Relaxed point defects in Ti2Si (I4/mcm)

Each is one defect in a periodic cell, named by the atoms that it adds and removes. Nearby atoms may have rearranged, and its site needn't be the most stable one. Unless it was free, the lattice is the bulk crystal's, which may come from another functional.

One Ti vacancy (Si16Ti31, net moment 3 μB), relaxed in r2SCAN:
47
Lattice="0 0 9.8386 6.1339 -6.1339 -4.9193 6.1339 6.1339 4.9193" pbc="T T T"
Si 6.134 -6.11 -3.694
Ti 7.088 -4.034 -2.4
Ti 5.183 -4.018 0
Ti 7.079 -2.122 0
Ti 4.015 -0.939 0
Ti 10.148 -0.942 0
Si 6.128 0.017 1.226
Ti 7.088 -4.034 2.4
Ti 5.167 -2.113 2.4
Ti 8.26 -0.941 2.415
Ti 2.118 -0.949 2.46
Ti 4.015 0.948 2.46
Ti 10.15 0.949 2.465
Ti 7.076 2.112 2.465
Si 6.134 -6.11 3.694
Si 3.091 -3.067 3.694
Si 9.133 -3.047 3.698
Si 6.154 -0.068 3.698
Si 3.084 3.061 3.694
Si 9.191 3.071 3.691
Ti 5.267 -3.934 4.919
Ti 3.989 -0.925 4.919
Ti 10.167 -0.94 4.919
Ti 2.128 0.948 4.919
Ti 8.261 0.966 4.919
Ti 5.206 2.079 4.919
Ti 7.065 4.012 4.919
Si 3.091 -3.067 6.144
Si 9.133 -3.047 6.14
Si 6.154 -0.068 6.14
Si 3.084 3.061 6.145
Si 9.191 3.071 6.147
Ti 5.167 -2.113 7.438
Ti 2.118 -0.949 7.379
Ti 8.26 -0.941 7.424
Ti 4.015 0.948 7.379
Ti 10.15 0.949 7.374
Ti 7.076 2.112 7.374
Ti 5.179 4.009 7.384
Si 6.128 0.017 8.613
Si 6.138 6.124 8.611
Ti 2.141 0.922 9.839
Ti 8.259 0.947 9.839
Ti 5.146 2.139 9.839
Ti 7.079 3.998 9.839
Si 6.138 6.124 11.067
Ti 5.179 4.009 12.293

One Si vacancy (Si15Ti32), relaxed in r2SCAN:
47
Lattice="0 0 9.8386 6.1339 -6.1339 -4.9193 6.1339 6.1339 4.9193" pbc="T T T"
Ti 7.082 -4.033 -2.44
Si 3.067 -3.067 -1.23
Ti 5.193 -4.012 -0.008
Ti 7.082 -2.124 -0.004
Ti 3.995 -0.932 -0.003
Ti 10.167 -0.948 -0.02
Si 3.063 -3.063 1.23
Si 6.134 0 1.23
Ti 7.075 -4.012 2.468
Ti 5.186 -2.124 2.464
Ti 2.101 -0.948 2.479
Ti 8.273 -0.932 2.463
Ti 3.995 0.932 2.463
Ti 10.167 0.948 2.479
Ti 7.082 2.124 2.464
Si 3.067 -3.067 3.689
Si 0 0 3.672
Si 6.134 0 3.689
Si 3.067 3.067 3.689
Ti 5.186 -4.033 4.9
Ti 7.066 -2.139 4.916
Ti 4.01 -0.948 4.915
Ti 10.146 -0.941 4.911
Ti 2.122 0.941 4.911
Ti 8.258 0.948 4.915
Ti 5.202 2.139 4.916
Ti 7.082 4.033 4.9
Si 3.071 -3.071 6.149
Si 0 0 6.149
Si 6.134 0 6.149
Si 3.071 3.071 6.149
Ti 5.202 -2.139 7.382
Ti 2.122 -0.941 7.387
Ti 8.258 -0.948 7.383
Ti 4.01 0.948 7.383
Ti 10.146 0.941 7.387
Ti 7.066 2.139 7.382
Ti 5.186 4.033 7.399
Si 0 0 8.626
Si 6.134 0 8.609
Si 3.067 3.067 8.609
Ti 2.101 0.948 9.819
Ti 8.273 0.932 9.836
Ti 5.186 2.124 9.834
Ti 7.075 4.012 9.83
Si 3.063 3.063 11.068
Ti 5.193 4.012 12.306
